Relaxed structures from a DFT study of interstitial H in amorphous In-Ga-Sn-Zn oxide (In:Ga:Sn:Zn = 2:1:1:2)

They can include metastable forms and reference structures, such as a clean host or a free molecule. Learned potentials proposed many of the starting structures, and made any amorphous part.

A periodic cell (Ga10HIn20O85Sn10Zn20, charge +1), relaxed in r2SCAN:
146
Lattice="12.1908 0 0 0 12.1908 0 0 0 12.1908" pbc="T T T"
Ga 8.121 3.81 0.016
O 6.909 10.164 -0.001
O 11.861 0.488 0.414
O 8.419 7.503 0.38
O 2.078 2.42 0.484
O 5.544 0.473 0.708
Sn 3.816 1.474 0.722
O 8.352 2.095 0.707
Zn 3.336 7.17 0.708
O 5.308 7.271 0.983
O 3.376 5.251 1.061
O 9.718 11.213 1.119
In 0.145 2.479 1.237
Zn 5.476 5.266 1.215
O 11.155 6.123 1.216
In 12.035 8.19 1.447
In 8.566 9.492 1.368
Zn 5.762 10.925 1.503
O 2.032 8.182 1.648
O 8.224 4.445 1.848
Sn 2.428 10.21 1.794
O 2.892 0.011 1.9
O 0.386 10.245 1.891
In 8.834 6.496 2.11
O 4.419 9.749 2.314
O 10.163 8.551 2.439
In 11.265 11.841 2.367
O 10.767 3.418 2.554
O 1.238 4.276 2.627
O 3.793 2.477 2.712
Sn 8.707 2.588 2.666
O 7.3 10.549 2.69
In 5.378 7.843 2.935
O 0.408 1.353 3.035
Sn 11.71 5.236 3.024
Sn 3.177 4.756 3.061
O 5.262 4.936 3.081
O 6.932 1.565 3.245
O 7.457 7.697 3.207
O 9.789 1.012 3.305
Zn 2.224 1.128 3.387
O 0.223 7.109 3.49
O 3.466 6.831 3.575
Zn 1.914 7.971 3.738
O 9.985 6.12 3.805
Ga 7.237 11.954 3.775
O 2.272 9.986 3.936
Sn 4.96 1.619 4.141
O 5.361 11.874 4.161
Zn 6.655 4.477 4.332
In 11.263 2.205 4.419
Zn 4.315 10.19 4.361
In 10.646 8.147 4.477
O 11.579 11.418 4.45
O 8.516 3.4 4.582
O 11.599 4.337 4.987
O 5.268 8.305 4.981
O 3.124 1.173 5.102
O 2.793 4.809 5.054
Ga 0.884 10.528 5.066
Zn 7.244 7.827 5.172
O 5.689 3.023 5.273
O 7.567 5.805 5.383
O 8 12.122 5.41
O 0.127 8.931 5.503
In 9.598 5.093 5.586
O 9.384 9.466 5.59
In 3.984 6.67 5.688
In 9.927 11.519 5.678
O 10.101 1.606 6.091
In 7.873 1.94 6.099
O 0.473 2.1 6.143
In 1.181 4.171 6.186
O 3.948 10.502 6.216
O 10.551 7.025 6.503
O 2.475 7.959 6.48
O 1.272 11.402 6.648
Zn 4.673 3.502 6.838
O 5.97 0.932 6.922
Sn 2.115 1.104 6.937
O 4.979 5.393 6.89
In 0.462 7.614 7.078
O 2.726 3.085 7.249
O 7.375 7.821 7.156
Ga 4.905 11.728 7.167
In 7 5.619 7.394
Ga 11.301 1.557 7.545
In 9.319 8.596 7.51
O 7.17 3.312 7.577
O 9.226 4.909 7.649
O 0.515 5.561 7.616
Sn 3.401 9.303 7.714
O 10.61 11.84 7.785
O 3.534 0.396 8.123
O 4.599 7.781 8.237
O 8.304 1.26 8.3
Zn 10.647 5.87 8.411
O 11.616 8.955 8.446
Zn 6.34 8.856 8.453
O 0.714 1.084 8.576
Ga 6.401 1.68 8.602
O 8.343 10.186 8.626
O 5.031 10.398 8.567
In 0.323 11.039 8.551
O 10.813 2.794 8.813
Ga 9.012 11.88 8.848
O 4.937 2.931 8.897
In 8.822 3.37 9.069
Zn 3.104 3.523 9.076
O 2.162 9.992 9.136
O 9.438 7.436 9.332
O 6.829 5.407 9.415
O 2.012 7.34 9.408
Zn 1.127 5.646 9.551
Ga 3.83 6.934 9.658
Zn 4.307 11.836 9.849
O 6.079 0.404 9.93
Zn 0.055 2.679 10.099
O 11.545 6.203 10.145
O 1.628 3.89 10.166
O 3.985 5.205 10.172
O 6.78 8.253 10.247
Sn 11.068 8.246 10.283
Sn 5.672 4.064 10.422
H 2.764 1.32 10.546
O 7.326 2.771 10.528
O 11.989 11.116 10.522
Zn 8.056 9.763 10.575
In 7.971 6.578 10.739
O 9.035 12.109 10.7
Ga 2.064 8.935 10.758
O 3.019 0.534 11.049
O 9.179 4.74 10.976
O 3.775 8.097 11.149
O 9.902 9.518 11.273
O 0.417 8.363 11.54
In 7.251 0.761 11.627
Zn 10.991 5.122 11.743
Ga 10.528 11.428 11.656
Zn 1.201 11.846 11.699
O 4.545 3.035 11.799
O 11.575 3.331 11.753
Zn 5.702 8.596 11.81
Zn 2.733 4.067 11.85
O 6.627 4.976 11.969
O 2.443 10.348 11.96

A periodic cell (Ga10HIn20O85Sn10Zn20, charge +1), relaxed in HSE06:
146
Lattice="12.1908 0 0 0 12.1908 0 0 0 12.1908" pbc="T T T"
Ga 8.118 3.83 0.028
O 6.914 10.106 0.023
O 11.852 0.488 0.425
O 8.429 7.487 0.386
O 2.082 2.408 0.511
O 5.548 0.47 0.675
Sn 3.821 1.465 0.725
O 8.332 2.115 0.713
Zn 3.328 7.17 0.719
O 5.296 7.255 1.012
O 3.354 5.25 1.072
O 9.748 11.174 1.12
In 0.14 2.465 1.238
Zn 5.452 5.256 1.225
O 11.168 6.131 1.226
In 12.025 8.194 1.449
In 8.568 9.487 1.376
Zn 5.778 10.926 1.49
O 2.021 8.189 1.651
Sn 2.423 10.206 1.79
O 8.234 4.45 1.86
O 0.388 10.24 1.898
O 2.89 12.184 1.878
In 8.822 6.502 2.126
O 4.415 9.756 2.309
O 10.152 8.54 2.447
In 11.269 11.839 2.366
O 10.778 3.429 2.553
O 3.823 2.421 2.692
Sn 8.705 2.592 2.667
O 1.244 4.296 2.664
O 7.312 10.561 2.684
In 5.366 7.871 2.938
O 0.408 1.357 3.038
Sn 11.703 5.238 3.022
Sn 3.156 4.809 3.077
O 5.221 4.907 3.093
O 6.938 1.563 3.248
O 7.431 7.675 3.216
O 9.807 1.036 3.278
Zn 2.234 1.136 3.357
O 0.208 7.103 3.476
O 3.45 6.849 3.585
Zn 1.887 7.988 3.735
O 9.981 6.122 3.811
Ga 7.243 11.956 3.777
O 2.271 10.003 3.927
Sn 4.964 1.607 4.134
O 5.373 11.876 4.174
In 11.265 2.214 4.41
Zn 6.624 4.463 4.354
Zn 4.296 10.21 4.364
O 11.57 11.402 4.44
In 10.65 8.144 4.476
O 8.522 3.383 4.585
O 11.589 4.341 4.985
O 5.25 8.295 4.979
O 3.125 1.17 5.092
O 2.78 4.838 5.068
Ga 0.879 10.529 5.058
Zn 7.206 7.782 5.179
O 5.671 2.999 5.274
O 7.567 5.778 5.395
O 8.039 12.129 5.389
O 0.166 8.901 5.456
In 9.592 5.082 5.576
O 9.437 9.474 5.614
In 3.965 6.689 5.696
In 9.948 11.517 5.693
O 10.124 1.594 6.084
In 7.9 1.923 6.099
O 0.479 2.12 6.131
In 1.17 4.18 6.181
O 3.948 10.486 6.233
O 10.55 7.038 6.508
O 2.478 7.957 6.528
O 1.258 11.409 6.633
Zn 4.635 3.529 6.807
O 6 0.899 6.915
Sn 2.109 1.109 6.913
O 5.001 5.41 6.85
In 0.454 7.628 7.064
O 2.711 3.09 7.244
O 7.373 7.807 7.158
Ga 4.901 11.726 7.165
In 7.004 5.602 7.401
Ga 11.309 1.553 7.543
In 9.299 8.595 7.506
O 7.198 3.298 7.56
O 9.239 4.898 7.638
O 0.525 5.584 7.598
Sn 3.407 9.307 7.736
O 10.608 11.837 7.791
O 3.531 0.411 8.095
O 8.315 1.256 8.305
O 4.591 7.791 8.266
Zn 10.642 5.897 8.389
O 11.643 8.955 8.446
O 0.721 1.074 8.538
Zn 6.335 8.846 8.465
In 0.332 11.049 8.549
Ga 6.406 1.688 8.571
O 8.345 10.183 8.63
O 5.025 10.406 8.569
O 10.805 2.774 8.82
O 4.96 2.953 8.876
Ga 9.012 11.876 8.856
In 8.822 3.368 9.058
Zn 3.119 3.519 9.071
O 2.155 9.983 9.133
O 9.447 7.447 9.323
O 6.86 5.386 9.418
Zn 1.116 5.654 9.54
O 2.022 7.337 9.456
Ga 3.832 6.937 9.684
Zn 4.307 11.877 9.833
O 6.077 0.44 9.919
Zn 0.041 2.728 10.104
O 11.536 6.214 10.138
O 1.64 3.898 10.158
O 4.01 5.205 10.16
O 6.792 8.228 10.25
Sn 11.077 8.251 10.266
Sn 5.679 4.06 10.419
O 7.339 2.787 10.523
O 11.978 11.151 10.508
H 2.744 1.327 10.582
Zn 8.057 9.751 10.584
In 7.993 6.574 10.736
O 9.012 12.098 10.711
Ga 2.059 8.925 10.764
O 9.178 4.748 10.991
O 3.013 0.535 11.058
O 3.78 8.097 11.17
O 9.913 9.514 11.245
O 0.398 8.373 11.541
In 7.243 0.813 11.602
Ga 10.52 11.419 11.651
Zn 1.191 11.835 11.709
O 4.532 3.016 11.771
O 11.601 3.356 11.775
Zn 10.989 5.14 11.752
Zn 5.717 8.554 11.822
Zn 2.732 4.046 11.861
O 6.608 4.957 11.978
O 2.424 10.334 11.965

A periodic cell (Ga10HIn20O85Sn10Zn20, charge +1), relaxed in r2SCAN:
146
Lattice="12.1908 0 0 0 12.1908 0 0 0 12.1908" pbc="T T T"
Ga 8.076 3.801 0.006
O 6.941 10.068 0.011
O 8.523 7.482 0.331
O 11.862 0.546 0.45
O 5.527 0.453 0.543
Sn 3.786 1.438 0.491
O 8.285 2.095 0.739
O 2.125 2.496 0.665
Zn 3.284 7.171 0.652
O 5.252 7.269 0.896
Zn 5.337 5.19 1.065
O 3.306 5.274 1.149
O 9.751 11.143 1.166
In 0.159 2.489 1.322
O 11.191 6.154 1.284
Zn 5.768 10.926 1.414
In 12.061 8.241 1.483
In 8.519 9.455 1.481
O 2.057 8.266 1.621
O 8.262 4.453 1.836
Sn 2.444 10.315 1.811
O 3.027 0.101 1.917
O 0.406 10.285 1.958
In 8.938 6.479 2.074
O 4.436 9.772 2.276
In 11.274 11.856 2.396
O 10.2 8.559 2.48
O 10.787 3.42 2.616
Sn 8.729 2.613 2.672
O 7.258 10.688 2.681
O 1.279 4.248 2.789
O 3.829 2.635 2.937
In 5.46 7.534 2.901
O 5.37 5.151 3.008
O 0.444 1.321 3.08
Sn 11.77 5.236 3.095
O 7.565 7.779 3.091
Sn 3.243 4.697 3.177
O 9.772 1.011 3.324
Zn 2.311 1.299 3.309
O 6.891 1.639 3.375
O 0.259 7.133 3.527
O 3.446 6.761 3.647
Zn 1.973 7.961 3.687
O 10.023 6.091 3.833
Ga 7.25 12.029 3.832
O 2.277 9.954 3.922
Zn 4.432 10.059 4.207
Zn 6.706 4.52 4.273
Sn 4.999 1.745 4.383
In 11.293 2.18 4.446
In 10.655 8.089 4.515
O 11.602 11.433 4.526
O 5.44 11.93 4.506
O 8.521 3.408 4.597
O 5.401 8.161 4.882
O 11.645 4.294 5.042
Ga 0.855 10.398 5.021
O 3.141 1.096 5.1
Zn 7.375 7.872 5.144
O 2.879 4.753 5.233
O 5.477 3.392 5.309
O 7.627 5.818 5.356
O 8.046 12.125 5.471
In 9.661 5.067 5.626
O 9.28 9.366 5.582
In 3.996 6.749 5.75
O 12.181 8.934 5.652
In 9.924 11.407 5.708
O 10.158 1.652 6.14
O 0.553 1.955 6.108
In 8.008 1.964 6.144
O 4.187 10.294 6.052
In 1.232 4.021 6.262
O 2.42 8.04 6.343
O 10.579 6.962 6.558
Ga 5.292 11.662 6.592
O 5.903 1.183 6.737
O 1.505 11.033 6.674
Sn 2.227 0.893 6.892
Zn 4.43 3.726 6.94
O 4.899 5.608 7.173
In 0.526 7.502 7.162
O 7.464 7.699 7.166
In 7.022 5.548 7.345
O 2.712 2.831 7.448
Ga 11.426 1.506 7.538
Sn 3.067 9.63 7.483
O 7.203 3.317 7.599
O 0.458 5.394 7.623
In 9.372 8.528 7.555
O 6.294 10.509 7.617
O 9.312 4.798 7.675
O 10.669 11.839 7.74
H 7.186 10.757 7.917
O 3.728 12.034 7.872
O 8.292 1.221 8.296
O 4.378 8.329 8.331
Zn 6.265 8.669 8.31
O 0.858 0.851 8.438
Ga 6.363 1.734 8.504
Zn 10.691 5.804 8.46
O 11.599 8.904 8.477
In 0.252 10.941 8.575
O 8.619 10.206 8.709
O 10.853 2.595 8.919
O 4.87 2.908 8.94
Ga 9.157 11.94 8.922
In 8.84 3.329 9.118
O 1.899 7.244 9.078
O 2.107 10.046 9.201
Zn 2.954 2.547 9.441
O 6.891 5.373 9.374
O 9.471 7.363 9.381
Zn 1.247 5.507 9.483
Ga 3.69 7.097 9.536
Zn 4.234 0.018 9.727
O 6.078 0.369 9.789
Zn 12.156 2.888 10.236
O 1.699 3.8 10.202
O 11.636 6.158 10.18
O 6.755 8.255 10.169
O 4.035 5.483 10.317
Sn 11.102 8.18 10.318
Sn 5.586 4.177 10.356
O 7.276 2.78 10.526
O 11.988 11.252 10.538
Zn 8.107 9.678 10.585
In 7.951 6.558 10.735
O 2.946 0.927 10.795
O 9.084 12.189 10.754
Ga 2.05 9.198 10.885
O 9.197 4.689 10.976
O 3.603 8.182 11.12
O 9.97 9.522 11.255
In 7.242 0.809 11.531
O 0.469 8.421 11.549
Zn 1.228 12.163 11.527
Zn 5.67 8.57 11.743
Ga 10.547 11.412 11.71
Zn 10.95 5.21 11.798
O 4.561 3.163 11.852
O 11.605 3.456 11.913
Zn 2.706 4.128 11.893
O 6.637 5.006 11.928
O 2.431 10.63 11.994

A periodic cell (Ga10HIn20O85Sn10Zn20, charge +1), relaxed in HSE06:
146
Lattice="12.1908 0 0 0 12.1908 0 0 0 12.1908" pbc="T T T"
Ga 8.078 3.816 0.014
O 6.947 10.035 0.037
O 8.505 7.47 0.343
Sn 3.778 1.411 0.447
O 5.524 0.454 0.52
O 11.855 0.549 0.456
O 8.27 2.111 0.744
O 2.132 2.472 0.685
Zn 3.276 7.165 0.667
O 5.24 7.264 0.921
Zn 5.334 5.197 1.079
O 3.307 5.26 1.151
O 9.782 11.114 1.173
In 0.155 2.486 1.321
O 11.177 6.164 1.288
Zn 5.774 10.928 1.415
In 12.048 8.252 1.484
In 8.517 9.462 1.492
O 2.041 8.273 1.613
O 8.275 4.456 1.844
Sn 2.444 10.31 1.808
O 3.026 0.096 1.889
O 0.414 10.287 1.963
In 8.936 6.487 2.085
O 4.422 9.788 2.279
In 11.286 11.861 2.396
O 10.186 8.553 2.485
O 10.791 3.434 2.611
Sn 8.728 2.617 2.673
O 7.266 10.702 2.683
O 1.272 4.274 2.784
In 5.449 7.516 2.913
O 3.824 2.653 2.966
O 5.356 5.154 3.026
O 0.44 1.333 3.079
Sn 11.758 5.242 3.086
O 7.546 7.753 3.112
Sn 3.231 4.697 3.173
O 9.793 1.036 3.3
Zn 2.315 1.307 3.279
O 6.882 1.637 3.371
O 0.24 7.133 3.498
O 3.425 6.752 3.639
Zn 1.955 7.957 3.664
O 10.022 6.1 3.843
Ga 7.238 12.033 3.842
O 2.276 9.951 3.919
Zn 4.406 10.063 4.224
Zn 6.691 4.498 4.292
Sn 4.99 1.739 4.374
In 11.292 2.196 4.437
In 10.659 8.093 4.515
O 11.607 11.418 4.521
O 5.436 11.938 4.526
O 8.528 3.39 4.598
O 5.366 8.14 4.88
O 11.639 4.3 5.034
Ga 0.861 10.394 5.025
O 3.137 1.087 5.091
Zn 7.331 7.817 5.15
O 2.862 4.758 5.219
O 5.476 3.357 5.318
O 7.627 5.787 5.377
O 8.079 12.137 5.449
In 9.659 5.065 5.622
O 0.035 8.893 5.612
O 9.346 9.39 5.609
In 3.974 6.719 5.731
In 9.945 11.422 5.715
O 10.172 1.64 6.129
O 0.554 1.977 6.103
O 4.185 10.29 6.085
In 8.022 1.954 6.15
In 1.229 4.028 6.252
O 2.429 8.008 6.376
O 10.575 6.972 6.571
Ga 5.275 11.673 6.62
O 5.947 1.169 6.75
O 1.513 11.021 6.675
Sn 2.223 0.904 6.874
Zn 4.442 3.716 6.948
O 4.92 5.602 7.132
In 0.518 7.508 7.158
O 7.462 7.697 7.16
O 2.707 2.835 7.434
In 7.025 5.541 7.358
Ga 11.427 1.509 7.534
Sn 3.062 9.592 7.485
O 7.226 3.314 7.598
O 0.477 5.413 7.604
In 9.357 8.537 7.552
O 9.323 4.791 7.668
O 6.276 10.521 7.653
O 10.672 11.84 7.748
H 7.17 10.759 7.944
O 3.728 12.096 7.854
O 8.314 1.228 8.308
Zn 6.263 8.669 8.316
O 0.857 0.846 8.404
Zn 10.681 5.833 8.442
O 4.375 8.332 8.359
Ga 6.381 1.743 8.504
O 11.62 8.913 8.473
In 0.266 10.952 8.573
O 8.611 10.211 8.706
O 10.858 2.598 8.914
O 4.887 2.925 8.93
Ga 9.16 11.938 8.929
In 8.85 3.331 9.111
O 1.899 7.26 9.105
O 2.12 10.049 9.193
Zn 2.967 2.571 9.427
O 6.903 5.374 9.382
O 9.476 7.383 9.375
Zn 1.232 5.519 9.476
Ga 3.686 7.101 9.557
Zn 4.239 0.024 9.707
O 6.079 0.397 9.795
Zn 12.154 2.902 10.237
O 1.702 3.809 10.197
O 11.623 6.175 10.172
O 6.767 8.242 10.176
O 4.059 5.484 10.3
Sn 11.11 8.192 10.299
Sn 5.594 4.179 10.355
O 7.287 2.794 10.516
O 11.969 11.274 10.521
Zn 8.11 9.673 10.592
In 7.968 6.558 10.733
O 2.941 0.917 10.782
O 9.062 12.173 10.764
Ga 2.049 9.184 10.878
O 9.196 4.693 10.983
O 3.598 8.176 11.136
O 9.978 9.515 11.24
In 7.237 0.845 11.522
O 0.453 8.434 11.544
Zn 1.215 12.138 11.541
Ga 10.538 11.404 11.708
O 4.544 3.134 11.81
Zn 10.953 5.218 11.8
Zn 5.691 8.542 11.759
O 11.639 3.475 11.921
Zn 2.704 4.099 11.904
O 6.624 4.988 11.934
O 2.414 10.612 11.996

A periodic cell (Ga10HIn20O85Sn10Zn20, charge -1), relaxed in r2SCAN:
146
Lattice="12.1908 0 0 0 12.1908 0 0 0 12.1908" pbc="T T T"
O 6.911 10.182 0.052
O 11.897 0.561 0.424
O 2.088 2.515 0.55
Sn 3.774 1.468 0.555
O 5.521 0.491 0.697
O 8.313 2.09 0.715
Zn 3.239 7.137 0.681
O 5.159 7.195 0.911
O 3.268 5.241 1.112
Zn 5.375 5.178 1.108
O 9.771 11.247 1.129
In 0.155 2.552 1.279
O 11.371 6.071 1.303
In 12.103 8.188 1.499
In 8.558 9.611 1.493
Zn 5.753 10.981 1.551
O 8.388 4.493 1.716
O 2.056 8.235 1.665
In 9.144 6.533 1.832
Sn 2.439 10.26 1.768
O 2.93 0.057 1.862
O 7.513 7.814 1.977
O 0.41 10.267 1.975
O 4.452 9.744 2.31
O 10.209 8.546 2.386
In 11.313 11.897 2.367
O 10.774 3.428 2.634
Sn 8.729 2.662 2.655
O 3.76 2.567 2.779
O 1.245 4.194 2.783
In 5.519 7.781 2.816
O 7.299 10.666 2.757
O 0.401 1.381 3.043
O 5.304 4.983 3.039
Sn 3.191 4.719 3.095
Sn 11.773 5.244 3.132
O 6.904 1.685 3.248
O 9.756 1.04 3.324
Zn 2.234 1.218 3.298
O 0.247 7.12 3.541
O 3.451 6.808 3.595
O 9.977 6.106 3.742
Zn 1.931 7.991 3.783
Ga 7.243 12.097 3.796
O 2.325 10.016 3.935
O 5.361 11.948 4.134
Sn 4.926 1.682 4.166
H 8.46 8.231 4.325
Zn 4.339 10.244 4.329
In 11.257 2.234 4.441
Zn 6.598 4.459 4.367
In 10.524 8.175 4.525
O 11.609 11.488 4.462
O 8.472 3.439 4.587
O 5.42 8.185 4.835
O 3.098 1.099 5.044
Ga 0.862 10.488 5.015
O 11.603 4.35 5.067
O 2.85 4.74 5.114
Zn 7.3 7.873 5.321
O 7.991 0.017 5.434
O 5.62 3.042 5.38
O 7.511 5.833 5.366
O 0.16 8.867 5.438
In 9.572 5.144 5.547
In 4.003 6.647 5.652
In 9.956 11.681 5.711
O 9.673 9.675 5.846
O 0.47 2.043 6.093
In 7.818 1.994 6.149
O 10.097 1.675 6.151
O 4.189 10.398 6.247
In 1.229 4.1 6.25
O 10.529 7.027 6.481
O 2.509 7.959 6.479
O 1.353 11.239 6.629
Sn 2.103 0.98 6.83
O 4.965 5.398 6.904
O 5.986 0.926 7.017
Zn 4.507 3.535 6.984
In 0.45 7.638 7.105
O 7.38 7.822 7.278
Ga 4.977 11.691 7.286
O 2.667 2.919 7.356
In 6.992 5.595 7.382
Ga 11.367 1.544 7.583
O 7.13 3.333 7.64
O 9.228 4.861 7.605
O 0.54 5.564 7.577
In 9.353 8.657 7.592
Sn 3.407 9.288 7.735
O 10.606 11.888 7.848
O 3.521 0.368 8.117
O 8.302 1.282 8.336
Zn 10.681 5.832 8.342
O 4.604 7.778 8.31
O 0.784 0.956 8.466
In 0.276 10.952 8.546
Zn 6.331 8.82 8.584
O 11.578 8.887 8.551
Ga 6.377 1.712 8.704
O 8.282 10.226 8.696
O 4.986 10.373 8.695
O 10.885 2.786 8.836
Ga 9.01 11.9 8.898
O 4.834 2.88 8.979
In 8.849 3.311 9.043
O 2.127 9.964 9.125
O 9.427 7.341 9.231
Zn 2.94 2.275 9.365
O 6.674 5.462 9.379
O 1.993 7.298 9.416
Zn 1.234 5.523 9.474
Ga 3.8 6.966 9.737
O 6.06 0.341 9.948
Zn 4.242 11.804 9.955
O 1.746 3.74 10.07
O 11.605 6.096 10.074
Zn 12.184 2.926 10.204
Sn 5.58 4.105 10.413
O 6.838 8.221 10.388
O 7.204 2.737 10.487
O 3.993 5.349 10.495
Sn 10.901 8.047 10.462
O 12.037 11.259 10.519
In 7.989 6.47 10.624
Zn 8.04 9.805 10.639
O 9.061 0.008 10.736
O 9.158 4.536 10.794
Ga 1.98 8.981 10.775
O 3.027 0.79 10.897
O 3.704 8.207 11.169
O 9.901 9.624 11.202
Zn 1.284 12.091 11.545
In 7.226 0.76 11.632
O 0.361 8.363 11.568
Ga 10.574 11.462 11.647
Zn 10.867 5.25 11.739
Zn 2.743 4.115 11.777
O 11.55 3.483 11.868
O 6.684 5.014 11.932
O 9.524 7.021 11.94
Zn 5.666 8.597 11.877
O 2.383 10.449 11.933
O 4.633 3.147 11.965
Ga 8.111 3.773 12.139

A periodic cell (Ga10HIn20O85Sn10Zn20, charge -1), relaxed in HSE06:
146
Lattice="12.1908 0 0 0 12.1908 0 0 0 12.1908" pbc="T T T"
O 6.919 10.121 0.088
O 11.88 0.556 0.424
Sn 3.758 1.43 0.499
O 2.091 2.492 0.569
O 5.512 0.484 0.657
O 8.289 2.11 0.719
Zn 3.247 7.139 0.719
O 5.167 7.215 0.972
O 3.289 5.236 1.121
O 9.783 11.202 1.129
Zn 5.398 5.217 1.153
In 0.15 2.54 1.276
O 11.352 6.081 1.307
In 12.09 8.192 1.497
Zn 5.756 10.983 1.528
In 8.541 9.614 1.553
O 8.398 4.503 1.72
O 2.044 8.25 1.668
Sn 2.412 10.264 1.749
O 2.931 0.051 1.836
In 9.144 6.547 1.841
O 0.397 10.272 1.952
O 7.52 7.823 2.051
O 4.431 9.78 2.332
O 10.207 8.542 2.398
In 11.302 11.9 2.356
O 10.78 3.433 2.63
Sn 8.729 2.678 2.653
O 3.739 2.59 2.809
O 1.244 4.222 2.774
In 5.512 7.858 2.847
O 7.282 10.707 2.764
O 0.392 1.379 3.041
Sn 3.184 4.727 3.099
O 5.282 4.95 3.068
Sn 11.764 5.243 3.121
O 6.893 1.72 3.246
O 9.757 1.065 3.292
Zn 2.237 1.242 3.264
O 0.231 7.114 3.515
O 3.421 6.808 3.602
O 9.977 6.098 3.746
Zn 1.907 8 3.779
Ga 7.23 12.14 3.792
O 2.284 10.056 3.912
O 5.356 12.008 4.15
Sn 4.91 1.726 4.17
Zn 4.231 10.402 4.303
In 11.251 2.235 4.433
Zn 6.593 4.454 4.389
H 8.498 8.253 4.369
O 11.569 11.472 4.441
In 10.531 8.159 4.529
O 8.489 3.423 4.591
O 5.449 8.081 4.863
O 3.088 1.09 5.034
Ga 0.826 10.498 5.005
O 11.604 4.349 5.056
O 2.838 4.742 5.114
Zn 7.318 7.822 5.337
O 8.015 0.032 5.41
O 5.617 3.039 5.402
O 7.538 5.798 5.393
O 0.197 8.841 5.396
In 9.583 5.13 5.548
In 3.998 6.634 5.64
In 9.957 11.67 5.728
O 9.736 9.668 5.88
O 10.112 1.655 6.143
O 0.466 2.061 6.086
In 7.843 1.987 6.155
In 1.221 4.106 6.242
O 4.19 10.376 6.232
O 10.546 7.025 6.481
O 2.522 7.941 6.517
O 1.316 11.259 6.606
Sn 2.089 0.988 6.81
O 4.975 5.41 6.898
O 6.019 0.9 7.013
Zn 4.492 3.555 6.991
In 0.449 7.645 7.083
O 2.652 2.92 7.345
O 7.401 7.797 7.299
Ga 4.972 11.689 7.251
In 6.993 5.579 7.391
Ga 11.366 1.536 7.585
O 7.158 3.318 7.635
O 9.25 4.846 7.603
O 0.562 5.582 7.566
In 9.351 8.651 7.598
Sn 3.43 9.277 7.737
O 10.602 11.881 7.856
O 3.52 0.369 8.068
Zn 10.69 5.844 8.329
O 0.786 0.947 8.44
O 8.315 1.277 8.351
O 4.611 7.789 8.351
O 11.61 8.874 8.547
In 0.284 10.951 8.539
Zn 6.347 8.817 8.59
Ga 6.384 1.712 8.683
O 8.285 10.215 8.702
O 4.993 10.381 8.66
O 10.88 2.765 8.845
Ga 9.007 11.889 8.909
O 4.847 2.887 8.964
In 8.855 3.311 9.043
O 2.136 9.946 9.106
O 9.449 7.344 9.23
Zn 2.939 2.302 9.345
O 6.706 5.428 9.386
Zn 1.234 5.533 9.473
O 2.016 7.296 9.482
Ga 3.819 6.97 9.774
O 6.054 0.36 9.941
Zn 4.241 11.823 9.906
O 1.745 3.747 10.079
O 11.604 6.098 10.075
Zn 12.177 2.942 10.21
Sn 5.584 4.093 10.416
O 6.854 8.2 10.39
O 7.206 2.743 10.481
O 4.018 5.342 10.492
Sn 10.919 8.043 10.45
O 12.013 11.287 10.492
In 8.012 6.463 10.604
Zn 8.054 9.79 10.663
O 9.155 4.528 10.798
Ga 1.988 8.954 10.767
O 9.027 12.167 10.752
O 3.005 0.775 10.868
O 3.723 8.204 11.204
O 9.926 9.615 11.162
Zn 1.262 12.069 11.536
In 7.214 0.809 11.61
O 0.355 8.362 11.571
Ga 10.561 11.441 11.642
Zn 10.865 5.255 11.745
Zn 2.759 4.097 11.794
O 4.604 3.095 11.909
O 11.565 3.492 11.881
O 6.661 4.994 11.943
O 9.505 7.018 11.943
Zn 5.685 8.566 11.883
O 2.363 10.433 11.925
Ga 8.107 3.79 12.148
